Relaxed surfaces of Mn2CuAlO6 (Ibca)

Miller indices refer to the conventional cell with roughly a = 9.2 Å, b = 9.3 Å, c = 9.3 Å. A slab's termination, or an adsorbate's site, needn't be the most stable one. Unless it was free, the lattice is the bulk crystal's, which may come from another functional.

A (111) slab with H2O added as an adsorbate (12 Al, 12 Cu, 2 H, 24 Mn and 73 O atoms, net moment 84 μB), relaxed in r2SCAN+U with the first 40 atoms held:
123
Lattice="12.928 0 0 -6.4215 11.3469 0 0 0 21.6689" pbc="T T F"
O -1.337 7.711 5.727
O 0.38 5.615 6.013
O 1.547 8.221 6.031
O -2.858 5.228 6.158
O 5.185 2.329 6.326
O 8.2 2.812 6.338
O 6.211 5.415 6.309
O 3.256 5.723 6.306
O -2.857 11.152 6.312
O 11.365 2.722 6.437
O -0.162 11.075 6.449
O 4.737 7.923 6.517
Cu 8.222 4.746 6.629
Mn 4.698 4.42 6.681
Al -2.75 7.061 6.685
O 1.351 0.952 6.816
Mn 3.396 1.632 6.766
Al 6.82 1.587 6.789
Mn 9.768 1.733 6.848
Cu 1.754 4.691 6.815
Mn 0.066 7.289 6.801
Mn 6.489 7.269 6.84
Mn 1.428 10.033 6.842
O 8.389 0.482 6.929
Mn -1.307 4.569 6.903
Cu -1.545 9.991 6.937
O 8.349 6.721 7.039
Al 2.994 7.456 6.99
Mn -4.436 10.341 7.017
Cu 4.921 9.739 7.088
Al -0.219 1.76 7.247
O 3.059 3.485 7.341
O -3.057 8.881 7.332
O 6.921 9.222 7.281
O 11.294 0.402 7.357
O 0.386 3.67 7.636
O 3.019 9.356 7.692
O -1.36 6.387 7.764
O -0.198 8.984 7.852
O 1.576 6.688 7.994
O 5.149 4.102 8.513
O 6.742 1.851 8.619
O 3.625 1.489 8.805
O 8.053 4.391 8.757
O 9.679 1.965 9.039
O 6.317 7.236 8.969
O -0.283 1.725 9.076
O -4.639 10.421 9.123
O -1.736 4.157 9.231
O 3.628 7.386 9.164
Al 3.576 3.372 9.298
O 5.175 9.803 9.276
Mn 11.213 0.452 9.37
Cu 8.155 0.854 9.443
Mn 7.991 6.253 9.399
Al 6.905 9.079 9.364
O -1.724 10.383 9.381
Cu 1.841 0.982 9.537
Mn 6.52 3.514 9.608
Mn 0.081 3.551 9.595
Cu -1.697 6.082 9.637
Mn -3.125 9.197 9.588
Mn 3.337 9.202 9.581
Cu 4.937 6.158 9.676
Mn 5.076 0.809 9.809
Mn 1.977 6.591 9.769
O -4.53 8.012 9.81
Al -0.23 9.297 9.762
O 1.865 2.923 9.948
Al 9.49 3.638 9.855
O 1.491 8.514 9.887
O 3.308 5.106 10.046
O 3.022 11.018 9.998
O 0.458 5.43 10.117
O -1.616 7.964 10.071
O 0.391 11.149 10.171
O 5.04 2.66 10.482
O 9.444 5.579 10.466
O 6.331 5.152 10.588
O 7.936 2.856 10.686
O 11.503 0.383 11.169
O 6.836 9.394 11.326
O 1.5 0.665 11.41
O 3.716 9.031 11.443
O -0.227 3.43 11.535
O 9.986 3.555 11.758
O 1.943 6.667 11.783
Al 0.517 5.39 11.933
O -0.216 9.212 11.858
O -3.182 9.535 11.85
O 4.735 0.33 12.118
Cu 1.824 8.645 12.087
Mn -1.738 8.099 12.162
Mn 5.372 8.304 12.22
Cu -4.661 8.397 12.193
Al 3.684 10.935 12.174
Cu 11.306 2.39 12.326
Mn 1.451 2.482 12.28
Mn 0.193 11.124 12.313
Mn 3.338 5.316 12.357
Al 6.189 5.346 12.39
Mn 9.528 5.381 12.358
O 4.722 6.554 12.409
Mn 6.566 11.122 12.392
Mn 8.331 2.638 12.476
Al -3.537 11.331 12.493
Cu 4.806 2.265 12.581
O -0.81 6.37 12.585
O 6.917 7.238 12.62
O 1.951 10.454 12.641
O 1.754 4.336 12.742
O 9.757 1.357 12.796
O 4.806 4.183 12.835
O -3.34 7.234 12.759
O 6.881 1.614 12.882
O 7.719 4.458 12.884
O -0.248 1.464 13.149
O 2.97 1.78 13.063
O 5.1 10.223 13.151
O -4.954 10.661 13.438
H -1.527 5.703 13.575
O -2.301 5.085 14.021
H -2.63 5.502 14.825

A (111) slab with H2O added as an adsorbate (12 Al, 12 Cu, 2 H, 24 Mn and 73 O atoms, net moment 84 μB), relaxed in r2SCAN+U with the first 40 atoms held:
123
Lattice="12.928 0 0 -6.4215 11.3469 0 0 0 21.6689" pbc="T T F"
O -1.337 7.711 5.727
O 0.38 5.615 6.013
O 1.547 8.221 6.031
O -2.858 5.228 6.158
O 5.185 2.329 6.326
O 8.2 2.812 6.338
O 6.211 5.415 6.309
O 3.256 5.723 6.306
O -2.857 11.152 6.312
O 11.365 2.722 6.437
O -0.162 11.075 6.449
O 4.737 7.923 6.517
Cu 8.222 4.746 6.629
Mn 4.698 4.42 6.681
Al -2.75 7.061 6.685
O 1.351 0.952 6.816
Mn 3.396 1.632 6.766
Al 6.82 1.587 6.789
Mn 9.768 1.733 6.848
Cu 1.754 4.691 6.815
Mn 0.066 7.289 6.801
Mn 6.489 7.269 6.84
Mn 1.428 10.033 6.842
O 8.389 0.482 6.929
Mn -1.307 4.569 6.903
Cu -1.545 9.991 6.937
O 8.349 6.721 7.039
Al 2.994 7.456 6.99
Mn -4.436 10.341 7.017
Cu 4.921 9.739 7.088
Al -0.219 1.76 7.247
O 3.059 3.485 7.341
O -3.057 8.881 7.332
O 6.921 9.222 7.281
O 11.294 0.402 7.357
O 0.386 3.67 7.636
O 3.019 9.356 7.692
O -1.36 6.387 7.764
O -0.198 8.984 7.852
O 1.576 6.688 7.994
O 5.127 4.121 8.53
O 6.745 1.868 8.623
O 8.027 4.423 8.716
O 3.633 1.498 8.802
O 9.641 1.986 9.027
O 6.332 7.226 8.975
O -0.283 1.728 9.073
O -4.642 10.419 9.115
O -1.735 4.146 9.215
O 3.618 7.392 9.173
Al 3.563 3.381 9.295
O 5.16 9.769 9.275
Mn 11.225 0.445 9.377
Cu 8.156 0.865 9.435
Al 6.899 9.067 9.378
O -1.725 10.394 9.363
Cu 1.846 0.976 9.527
Mn 7.986 6.253 9.466
Mn 0.075 3.544 9.58
Mn 6.533 3.538 9.61
Cu -1.728 6.085 9.624
Mn -3.128 9.207 9.58
Mn 3.325 9.208 9.58
Cu 4.932 6.156 9.672
Mn 5.089 0.807 9.79
Mn 1.966 6.587 9.767
O -4.524 8.017 9.824
Al -0.241 9.289 9.761
O 1.863 2.912 9.945
Al 9.476 3.653 9.869
O 1.483 8.516 9.875
O -1.647 7.983 10.025
O 3.018 11.029 9.983
O 3.284 5.113 10.05
O 0.475 5.391 10.074
O 0.393 11.157 10.152
O 5.035 2.662 10.499
O 9.463 5.542 10.482
O 6.345 5.171 10.613
O 7.905 2.96 10.695
O 11.512 0.35 11.179
O 6.844 9.397 11.323
O 1.504 0.661 11.394
O -0.241 3.409 11.512
O 3.686 9.049 11.455
O 10.006 3.479 11.758
O 1.861 6.666 11.785
O -0.228 9.2 11.83
O -3.197 9.524 11.834
Al 0.427 5.361 11.893
O 4.722 0.333 12.083
Mn -1.786 8.084 12.142
Cu 1.787 8.659 12.075
Mn 5.319 8.335 12.246
Cu -4.684 8.385 12.205
Al 3.702 10.918 12.217
Mn 1.443 2.487 12.256
Mn 3.262 5.335 12.346
O -1.017 6.286 12.319
Mn 0.178 11.102 12.305
Cu 11.336 2.357 12.36
Al 6.108 5.443 12.388
Mn 9.851 5.375 12.401
O 4.638 6.591 12.402
Mn 6.588 11.109 12.381
Cu 4.798 2.294 12.493
Mn 8.414 2.498 12.463
Al -3.528 11.327 12.468
O 6.853 7.26 12.645
O 1.945 10.461 12.645
O 1.694 4.341 12.73
O 4.751 4.21 12.789
O -3.352 7.252 12.804
O 9.87 1.292 12.921
O 6.884 1.55 12.851
O 2.984 1.805 13.017
O 7.581 4.551 13.031
O -0.21 1.451 13.154
O 5.133 10.186 13.162
O -4.927 10.68 13.438
H 7.895 4.757 13.922
O 10.049 4.809 14.137
H -2.427 5.454 14.689

A (111) slab (12 Al, 12 Cu, 24 Mn and 72 O atoms, net moment 86 μB), relaxed in r2SCAN+U with the first 40 atoms held:
120
Lattice="12.928 0 0 -6.4215 11.3469 0 0 0 21.6689" pbc="T T F"
O -1.337 7.711 5.727
O 0.38 5.615 6.013
O 1.547 8.221 6.031
O -2.858 5.228 6.158
O 5.185 2.329 6.326
O 8.2 2.812 6.338
O 6.211 5.415 6.309
O 3.256 5.723 6.306
O -2.857 11.152 6.312
O 11.365 2.722 6.437
O -0.162 11.075 6.449
O 4.737 7.923 6.517
Cu 8.222 4.746 6.629
Mn 4.698 4.42 6.681
Al -2.75 7.061 6.685
O 1.351 0.952 6.816
Mn 3.396 1.632 6.766
Al 6.82 1.587 6.789
Mn 9.768 1.733 6.848
Cu 1.754 4.691 6.815
Mn 0.066 7.289 6.801
Mn 6.489 7.269 6.84
Mn 1.428 10.033 6.842
O 8.389 0.482 6.929
Mn -1.307 4.569 6.903
Cu -1.545 9.991 6.937
O 8.349 6.721 7.039
Al 2.994 7.456 6.99
Mn -4.436 10.341 7.017
Cu 4.921 9.739 7.088
Al -0.219 1.76 7.247
O 3.059 3.485 7.341
O -3.057 8.881 7.332
O 6.921 9.222 7.281
O 11.294 0.402 7.357
O 0.386 3.67 7.636
O 3.019 9.356 7.692
O -1.36 6.387 7.764
O -0.198 8.984 7.852
O 1.576 6.688 7.994
O 5.15 4.113 8.521
O 6.751 1.851 8.63
O 8.006 4.382 8.747
O 3.629 1.483 8.799
O 9.65 1.984 9.043
O 6.298 7.233 8.972
O -0.26 1.725 9.07
O -4.653 10.416 9.117
O -1.723 4.133 9.221
O 3.609 7.388 9.195
Al 3.592 3.368 9.316
O 5.147 9.78 9.293
Mn 11.235 0.458 9.379
Mn 7.974 6.249 9.39
Al 6.88 9.062 9.378
O -1.732 10.384 9.401
Cu 8.16 0.866 9.477
Cu 1.848 0.972 9.498
Mn 0.088 3.549 9.56
Mn 6.512 3.527 9.619
Cu -1.706 6.076 9.628
Mn -3.144 9.198 9.582
Mn 3.316 9.2 9.59
Cu 4.923 6.164 9.702
Mn 5.094 0.813 9.781
Al 9.479 3.682 9.847
Mn 1.945 6.578 9.777
O 8.38 8.015 9.821
Al -0.256 9.281 9.77
O 1.465 8.511 9.899
O 1.886 2.898 9.996
O -1.646 7.966 10.049
O 3.296 5.099 10.067
O 0.45 5.395 10.064
O 3.014 11.028 10.075
O 0.381 11.163 10.193
O 9.444 5.568 10.373
O 5.032 2.656 10.471
O 6.326 5.158 10.602
O 7.953 2.871 10.704
O 11.524 0.414 11.198
O 6.801 9.396 11.335
O 1.482 0.636 11.371
O -0.238 3.4 11.433
O 3.649 9.021 11.47
O 9.988 3.623 11.845
O 1.805 6.609 11.822
O -3.212 9.51 11.838
Al 0.367 5.28 11.886
O -0.271 9.178 11.875
Mn -1.832 8.056 12.148
Cu 1.739 8.618 12.099
Al 3.611 10.949 12.115
O 4.714 0.336 12.207
Mn 1.36 2.408 12.19
Cu -4.73 8.393 12.239
Cu 11.296 2.335 12.272
O -1.179 6.117 12.328
O 4.645 6.532 12.345
Mn 5.258 8.32 12.28
Mn 0.17 11.115 12.342
Mn 3.271 5.269 12.351
Al 6.196 5.397 12.405
Mn 9.677 5.425 12.367
Mn 6.583 11.085 12.376
Mn 8.329 2.693 12.47
Al -3.531 11.31 12.484
Cu 4.817 2.261 12.615
O 9.644 1.35 12.709
O 1.656 4.251 12.707
O 6.818 7.259 12.688
O 1.901 10.419 12.669
O 6.848 1.661 12.847
O 4.82 4.184 12.846
O 2.909 1.806 12.949
O 7.808 4.561 12.871
O -3.412 7.24 12.856
O -0.009 1.536 13.133
O 5.075 10.246 13.133
O -4.936 10.618 13.414
